Relaxed structures: Fm-3m YH2(111) on F-43m ZnS(111)A

4 cells of YH2(111) on 4 of ZnS(111)A, with [01-1] along [10-1]; the film is strained by +3.5% and +3.5% in the plane and −0.9% along its normal. The learned potential PET-MAD placed the film on the substrate, for up to three pairs of terminations. DFT then relaxed up to 6 Å on each side of the interface, with the rest of the substrate held and the rest of the film rigid, and the same atoms of each slab alone.

The interface (32 H, 32 S, 16 Y and 32 Zn atoms), relaxed in r2SCAN+rVV10:
112
Lattice="7.595 0 0 -3.7975 6.5775 0 0 0 50.4" pbc="T T F"
S 1.9 1.062 7.413
S -0.032 4.409 7.415
S 3.834 4.409 7.414
Zn 0.385 2.419 8.347
Zn 3.415 2.419 8.345
Zn 1.9 5.043 8.345
Zn -1.897 5.488 8.288
S -0.017 2.185 10.611
S 3.81 2.186 10.609
S -1.898 5.483 10.633
S 1.898 5.5 10.61
Zn -1.901 3.311 11.389
Zn 1.896 3.291 11.401
Zn -3.78 6.568 11.39
Zn -0.018 6.57 11.389
S 0 0 13.718
S 3.798 0 13.718
S -1.899 3.289 13.718
S 1.899 3.289 13.718
Zn 1.899 1.096 14.493
Zn 5.696 1.096 14.493
Zn 0 4.385 14.493
Zn 3.797 4.385 14.493
S 1.899 1.096 16.819
S 5.696 1.096 16.819
S 0 4.385 16.819
S 3.797 4.385 16.819
Zn 0 2.192 17.594
Zn 3.797 2.192 17.594
Zn -1.899 5.481 17.594
Zn 1.899 5.481 17.594
S 0 2.192 19.919
S 3.797 2.192 19.919
S -1.899 5.481 19.919
S 1.899 5.481 19.919
Zn 0 0 20.695
Zn 3.798 0 20.695
Zn -1.899 3.289 20.695
Zn 1.899 3.289 20.695
S 0 0 23.02
S 3.798 0 23.02
S -1.899 3.289 23.02
S 1.899 3.289 23.02
Zn 1.899 1.096 23.795
Zn 5.696 1.096 23.795
Zn 0 4.385 23.795
Zn 3.797 4.385 23.795
S 5.7 1.096 26.069
S 3.816 4.394 26.114
S 1.883 1.087 26.152
S -0.014 4.373 26.152
Zn 3.823 2.193 26.828
Zn 1.913 5.499 26.829
Zn -0.044 2.164 26.964
Zn -1.912 5.472 26.995
S 3.9 2.233 29.145
S 1.987 5.541 29.146
S -0.14 2.104 29.284
Zn 1.826 3.24 29.448
S -1.931 5.456 29.388
Zn 0.005 6.576 29.375
Zn -1.884 3.299 30.574
Zn -3.776 6.573 30.574
S 2.035 3.36 31.684
H 5.589 1.027 32.601
H 1.965 0.972 32.975
Y 0.013 2.192 33.013
H -0.066 4.489 32.982
Y -2.005 5.41 33.08
Y 3.827 2.222 33.181
Y 1.946 5.482 33.177
H 3.795 4.379 33.74
H 3.849 0.02 33.976
H -0.04 0.079 33.981
H -1.843 3.202 33.981
H 1.794 3.208 34.163
H -0.018 2.174 35.408
H -1.9 5.472 35.375
H 3.801 2.18 35.456
H 1.896 5.476 35.454
Y 7.582 0.019 36.237
Y -1.88 3.255 36.236
Y 0 6.567 36.236
Y 1.873 3.266 36.27
H 1.901 1.072 36.879
H 5.684 1.08 36.879
H -0.011 4.385 36.877
H 3.801 4.377 36.895
H 1.891 3.278 38.447
H 5.689 3.278 38.447
H -0.007 6.567 38.447
H 3.79 6.567 38.447
Y 1.894 1.085 39.166
Y 5.692 1.085 39.166
Y -0.004 4.374 39.166
Y 3.793 4.374 39.166
H -0.007 2.181 39.901
H 3.791 2.181 39.901
H -1.906 5.47 39.901
H 1.892 5.47 39.901
H 1.89 1.08 41.47
H 5.687 1.08 41.47
H -0.009 4.369 41.47
H 3.789 4.369 41.47
Y -0.004 2.181 42.086
Y 3.793 2.181 42.086
Y -1.903 5.47 42.086
Y 1.895 5.47 42.086
H 1.888 3.283 42.981
H 5.685 3.283 42.981
H -0.011 6.572 42.981
H 3.787 6.572 42.981

The strained slab of Fm-3m YH2(111) alone (32 H and 16 Y atoms), relaxed in r2SCAN+rVV10:
48
Lattice="7.595 0 0 -3.7975 6.5775 0 0 0 24" pbc="T T F"
H 1.894 1.081 6.759
H 5.692 1.081 6.759
H -0.005 4.37 6.759
H 3.793 4.37 6.759
Y -0.004 2.176 7.663
Y 3.794 2.176 7.663
Y -1.902 5.465 7.663
Y 1.895 5.465 7.663
H 1.894 3.273 8.226
H 5.692 3.273 8.226
H -0.004 6.562 8.226
H 3.793 6.562 8.226
H -0.004 2.176 9.825
H 3.794 2.176 9.825
H -1.902 5.465 9.825
H 1.895 5.465 9.825
Y 1.895 3.273 10.514
Y 5.693 3.273 10.514
Y -0.003 6.561 10.514
Y 3.794 6.561 10.514
H 1.898 1.079 11.259
H 5.695 1.079 11.259
H -0.001 4.368 11.259
H 3.796 4.368 11.259
H 1.896 3.272 12.764
H 5.693 3.272 12.764
H -0.003 6.561 12.764
H 3.795 6.561 12.764
Y 1.899 1.08 13.483
Y 5.697 1.08 13.483
Y 0 4.368 13.483
Y 3.798 4.368 13.483
H -0.002 2.175 14.217
H 3.795 2.175 14.217
H -1.901 5.464 14.217
H 1.896 5.464 14.217
H 1.895 1.075 15.786
H 5.692 1.075 15.786
H -0.004 4.364 15.786
H 3.793 4.364 15.786
Y 0 2.175 16.403
Y 3.798 2.175 16.403
Y -1.898 5.464 16.403
Y 1.899 5.464 16.403
H 1.892 3.278 17.298
H 5.69 3.278 17.298
H -0.006 6.567 17.298
H 3.791 6.567 17.298
